Relaxed structures: Fm-3m K2Te(111) on Pm-3m KMnF3(111)

2 cells of K2Te(111) on 2 of KMnF3(111), with [10-1] along [1-10]; the film is strained by +2.1% and +2.1% in the plane and −1.5% along its normal. The learned potential PET-MAD placed the film on the substrate, for up to three pairs of terminations. DFT then relaxed up to 6 Å on each side of the interface, with the rest of the substrate held and the rest of the film rigid, and the same atoms of each slab alone.

The interface (48 F, 32 K, 16 Mn and 8 Te atoms), relaxed in r2SCAN+rVV10:
104
Lattice="-2.9365 5.0862 0 -8.8096 -5.0862 0 0 0 48" pbc="T T F"
K -5.962 -0.056 6.722
K -3.025 5.032 6.721
F -7.216 -2.503 6.813
F -8.711 0.088 6.809
F -2.844 0.085 6.812
F -4.267 2.592 6.811
Mn -8.914 1.633 7.901
Mn -3.039 1.633 7.902
K -8.734 -1.653 8.864
F -5.687 -1.654 8.895
F -7.211 0.99 8.893
F -1.337 0.99 8.892
K -5.796 3.432 8.864
F -2.751 3.433 8.9
F -10.232 0.869 9.156
F -4.361 0.873 9.154
Mn -8.804 -5.083 10.129
Mn -5.868 0.003 10.128
F -7.37 -0.866 11.154
F -1.498 -0.864 11.155
F -8.848 -3.416 11.297
F -10.318 -0.868 11.298
F -4.445 -0.869 11.296
K -8.772 1.716 11.321
F -5.911 1.67 11.297
K -2.899 1.717 11.32
Mn -8.81 -1.695 12.345
Mn -2.936 -1.695 12.345
F -7.341 -2.543 13.544
F -4.405 -2.543 13.544
F -8.81 0 13.544
K -5.873 0 13.544
F -2.937 0 13.544
K 0 0 13.544
F -4.405 2.543 13.544
F -1.468 2.543 13.544
Mn -5.873 -3.391 14.742
Mn -2.937 1.695 14.742
F -7.341 -4.239 15.941
K -8.81 -1.695 15.941
F -5.873 -1.695 15.941
K -2.936 -1.695 15.941
F -7.341 0.848 15.941
F -4.405 0.848 15.941
F -1.468 0.848 15.941
F -2.937 3.391 15.941
Mn -5.873 0 17.14
Mn 0 0 17.14
F -8.81 -3.391 18.339
K -5.873 -3.391 18.339
F -10.278 -0.848 18.339
F -7.341 -0.848 18.339
F -4.405 -0.848 18.339
F -1.468 -0.848 18.339
F -5.873 1.695 18.339
K -2.937 1.695 18.339
Mn -8.818 -1.707 19.535
Mn -2.95 -1.697 19.536
F -7.355 -2.601 20.726
F -4.485 -2.546 20.662
K -11.734 -0.007 20.745
K -5.872 0.012 20.744
F -2.996 0.015 20.727
F -1.509 2.472 20.662
F -8.797 -0.044 20.794
F -4.433 2.578 20.794
Mn -8.832 1.676 21.97
Mn -2.964 1.684 21.97
K -8.82 -1.819 22.939
K -3.047 -1.645 22.939
F -5.842 -1.65 23.12
F -1.413 0.846 23.12
F -7.176 1.092 23.086
F -2.637 3.408 23.087
F -7.384 -4.214 23.203
F -4.405 0.799 23.204
Mn -6.04 -0.03 24.405
Mn -3.044 4.953 24.404
F -7.88 -0.763 24.988
F -4.597 3.724 24.987
K -5.765 -3.321 25.343
K -2.817 1.751 25.346
Te -8.413 -4.572 26.921
Te -5.223 0.076 26.92
K -8.365 -1.23 27.63
K -5.243 3.533 27.629
K -11.295 0.253 30.261
K -5.422 0.253 30.261
Te -8.36 -1.441 31.392
Te -5.424 3.645 31.392
K -8.36 1.952 32.523
K -2.487 1.952 32.523
K -8.359 -1.442 34.887
K -5.422 3.644 34.887
Te -8.36 1.95 36.018
Te -2.487 1.95 36.018
K -11.297 0.256 37.149
K -5.424 0.256 37.149
K -8.37 1.943 39.498
K -2.497 1.943 39.498
Te -11.295 0.251 40.673
Te -5.422 0.251 40.673
K -8.361 -1.441 41.717
K -5.425 3.645 41.717

The strained slab of Fm-3m K2Te(111) alone (16 K and 8 Te atoms), relaxed in r2SCAN+rVV10:
24
Lattice="-2.9365 5.0862 0 -8.8096 -5.0862 0 0 0 30.24" pbc="T T F"
K -5.507 -3.175 7.135
K -2.57 1.911 7.135
Te -8.444 -4.875 8.144
Te -5.508 0.211 8.144
K -8.442 -1.482 9.31
K -2.569 -1.482 9.31
K -8.445 -4.872 11.648
K -5.508 0.214 11.648
Te -8.446 -1.48 12.779
Te -2.573 -1.48 12.779
K -5.51 -3.174 13.91
K -2.573 1.912 13.91
K -8.445 -1.482 16.275
K -2.572 -1.482 16.275
Te -5.509 -3.176 17.406
Te -2.573 1.911 17.406
K -8.446 -4.869 18.537
K -5.51 0.217 18.537
K -5.52 -3.182 20.885
K -2.583 1.904 20.885
Te -8.444 -4.874 22.061
Te -5.508 0.212 22.061
K -8.447 -1.48 23.105
K -2.574 -1.48 23.105

The interface (48 F, 32 K, 16 Mn and 8 Te atoms), relaxed in r2SCAN+rVV10:
104
Lattice="-2.9365 5.0862 0 -8.8096 -5.0862 0 0 0 50.4" pbc="T T F"
F -7.642 -1.028 6.944
F -4.706 4.061 6.945
Mn -8.79 -1.684 8.166
Mn -2.917 -1.684 8.165
F -4.446 -2.565 8.868
F -1.507 2.522 8.868
K -6.028 -0.085 8.977
K -0.154 -0.086 8.978
F -7.508 -2.682 9.284
F -9.007 -0.073 9.282
F -3.135 -0.071 9.281
F -4.57 2.405 9.285
Mn -5.908 -3.41 10.224
Mn -2.97 1.676 10.224
F -5.82 -1.673 11.29
F -7.292 0.884 11.289
F -1.419 0.884 11.289
F -2.883 3.412 11.291
K -8.839 -1.712 11.489
K -2.966 -1.712 11.489
F -10.224 0.875 11.511
F -4.35 0.876 11.51
Mn -5.873 0 12.462
Mn 0 0 12.462
F -8.81 -3.391 13.661
K -5.873 -3.391 13.661
F -10.278 -0.848 13.661
F -7.341 -0.848 13.661
F -4.405 -0.848 13.661
F -1.468 -0.848 13.661
F -5.873 1.695 13.661
K -2.937 1.695 13.661
Mn -8.81 -1.695 14.86
Mn -2.936 -1.695 14.86
F -7.341 -2.543 16.059
F -4.405 -2.543 16.059
F -8.81 0 16.059
K -5.873 0 16.059
F -2.937 0 16.059
K 0 0 16.059
F -4.405 2.543 16.059
F -1.468 2.543 16.059
Mn -5.873 -3.391 17.258
Mn -2.937 1.695 17.258
F -7.341 -4.239 18.456
K -8.81 -1.695 18.456
F -5.873 -1.695 18.456
K -2.936 -1.695 18.456
F -7.341 0.848 18.456
F -4.405 0.848 18.456
F -1.468 0.848 18.456
F -2.937 3.391 18.456
Mn -5.873 0 19.655
Mn 0 0 19.655
F -8.734 -3.332 20.745
F -10.197 -0.818 20.743
F -4.317 -0.821 20.738
K -2.979 1.671 20.749
K -5.916 -3.415 20.75
F -5.798 1.746 20.755
F -7.289 -0.816 20.943
F -4.35 4.266 20.943
Mn -8.833 -1.706 22.019
Mn -2.96 -1.705 22.021
F -4.577 -2.633 22.912
F -1.629 2.43 22.908
K -5.951 -0.04 23.191
K -0.083 -0.033 23.191
F -7.519 -2.722 23.311
F -9.059 -0.064 23.298
F -3.194 -0.048 23.294
F -4.591 2.38 23.323
Mn -5.821 -3.357 24.356
Mn -2.885 1.738 24.358
F -5.832 -1.627 25.315
F -7.271 0.848 25.311
F -1.424 0.828 25.324
F -2.85 3.477 25.3
K -8.899 -1.741 25.405
K -3.049 -1.729 25.404
K -6.187 -0.183 27.481
K -3.246 4.898 27.477
Te -9.051 -1.847 28.715
Te -6.113 3.236 28.714
K -9.058 1.541 29.775
K -3.182 1.539 29.774
K -9.055 -1.85 32.164
K -6.119 3.236 32.164
Te -9.056 1.542 33.295
Te -3.183 1.542 33.295
K -6.12 -0.152 34.426
K -3.183 4.934 34.426
K -9.055 1.54 36.791
K -3.182 1.54 36.791
Te -6.12 -0.154 37.922
Te -3.183 4.932 37.922
K -9.056 -1.848 39.053
K -6.12 3.239 39.053
K -6.13 -0.16 41.401
K -3.194 4.926 41.401
Te -9.055 -1.852 42.576
Te -6.118 3.234 42.576
K -9.057 1.541 43.621
K -3.184 1.541 43.621
